Relaxed crystal structures

BeCO3 (Cc), relaxed in r2SCAN+rVV10:
{"group": "Cc", "cell": {"a": 4.379, "b": 7.834, "c": 5.277, "beta": 102.74}, "sites": [["Be", "4a", 0.84, 0.0851, 0.185], ["C", "4a", 0.3098, 0.9213, 0.0872], ["O", "4a", 0.0016, 0.9483, 0.0024], ["O", "4a", 0.4744, 0.055, 0.134], ["O", "4a", 0.4213, 0.7746, 0.117]]}

BeCO3 (Ama2), relaxed in r2SCAN+rVV10:
{"group": "Ama2", "cell": {"a": 5.604, "b": 6.067, "c": 6.017}, "sites": [["Be", "4a", 0, 0, 0], ["C", "4b", 0.25, 0.2812, 0.2186], ["O", "4b", 0.25, 0.9425, 0.8657], ["O", "8c", 0.0499, 0.211, 0.1543]]}

BeCO3 (P21), relaxed in r2SCAN+rVV10:
{"group": "P2_1", "cell": {"a": 4.691, "b": 4.426, "c": 5.114, "beta": 113.05}, "sites": [["Be", "2a", 0.1756, 0, -0.0044], ["C", "2a", 0.2442, 0.5298, 0.791], ["O", "2a", 0.0907, 0.3547, 0.9028], ["O", "2a", 0.1461, 0.7967, 0.7248], ["O", "2a", 0.4837, 0.4275, 0.7681]]}

BeCO3 (P1), relaxed in r2SCAN+rVV10:
{"group": "P1", "cell": {"a": 4.471, "b": 4.442, "c": 2.864, "alpha": 75.53, "beta": 116.5, "gamma": 119.66}, "sites": [["C", "1a", 0, 0, 0], ["Be", "1a", 0.7301, 0.3361, 0.1962], ["O", "1a", 0.3069, 0.0435, 0.0309], ["O", "1a", 0.9182, 0.2705, -0.1401], ["O", "1a", 0.7526, 0.7123, 0.076]]}

BeCO3·H2O (P1), relaxed in r2SCAN+rVV10:
{"group": "P1", "cell": {"a": 4.529, "b": 4.43, "c": 4.497, "alpha": 65.58, "beta": 99.82, "gamma": 124.04}, "sites": [["C", "1a", 0, 0, 0], ["Be", "1a", 0.6416, 0.2359, 0.1161], ["O", "1a", 0.3038, 0.1097, -0.1211], ["O", "1a", 0.9655, 0.2731, -0.0191], ["O", "1a", 0.7517, 0.6396, 0.1352], ["O", "1a", 0.5012, -0.0914, 0.4905], ["H", "1a", 0.39, -0.0763, 0.6497], ["H", "1a", 0.4316, 0.6354, 0.5653]]}

BePO2N (Cc), relaxed in r2SCAN+rVV10:
{"group": "Cc", "cell": {"a": 8.553, "b": 5.141, "c": 4.576, "beta": 87.85}, "sites": [["P", "4a", 0.174, 0.1533, 0.28], ["Be", "4a", 0.832, 0.156, 0.2855], ["N", "4a", 0.2159, 0.1227, 0.6205], ["O", "4a", 0.7867, 0.1327, 0.6435], ["O", "4a", 0.0079, 0.2337, 0.2265]]}

BeCO3 (Cc), relaxed in r2SCAN+rVV10:
{"group": "Cc", "cell": {"a": 6.169, "b": 7.649, "c": 4.456, "beta": 96.18}, "sites": [["Be", "4a", 0.935, 0.0997, 0.992], ["C", "4a", 0.0908, 0.2245, 0.5302], ["O", "4a", -0.0112, 0.0991, 0.3624], ["O", "4a", 0.0873, 0.221, 0.8119], ["O", "4a", 0.1887, 0.341, 0.3973]]}

CaBe(CO3)2 (C2), relaxed in r2SCAN+rVV10:
{"group": "C2", "cell": {"a": 7.687, "b": 4.402, "c": 6.074, "beta": 100.35}, "sites": [["Be", "2a", 0, 0, 0], ["Ca", "2b", 0, 0.5586, 0.5], ["C", "4c", 0.749, 0.1226, 0.2164], ["O", "4c", 0.8749, 0.2184, 0.1197], ["O", "4c", 0.1031, 0.7736, 0.1908], ["O", "4c", 0.7677, 0.9025, 0.3534]]}

SrBe(CO3)2 (C2), relaxed in r2SCAN+rVV10:
{"group": "C2", "cell": {"a": 7.768, "b": 4.247, "c": 6.565, "beta": 99.86}, "sites": [["Be", "2a", 0, 0, 0], ["Sr", "2b", 0, 0.5219, 0.5], ["C", "4c", 0.7539, 0.1483, 0.2072], ["O", "4c", 0.8644, 0.2276, 0.0919], ["O", "4c", 0.1022, 0.7795, 0.1838], ["O", "4c", 0.796, 0.9662, 0.3627]]}
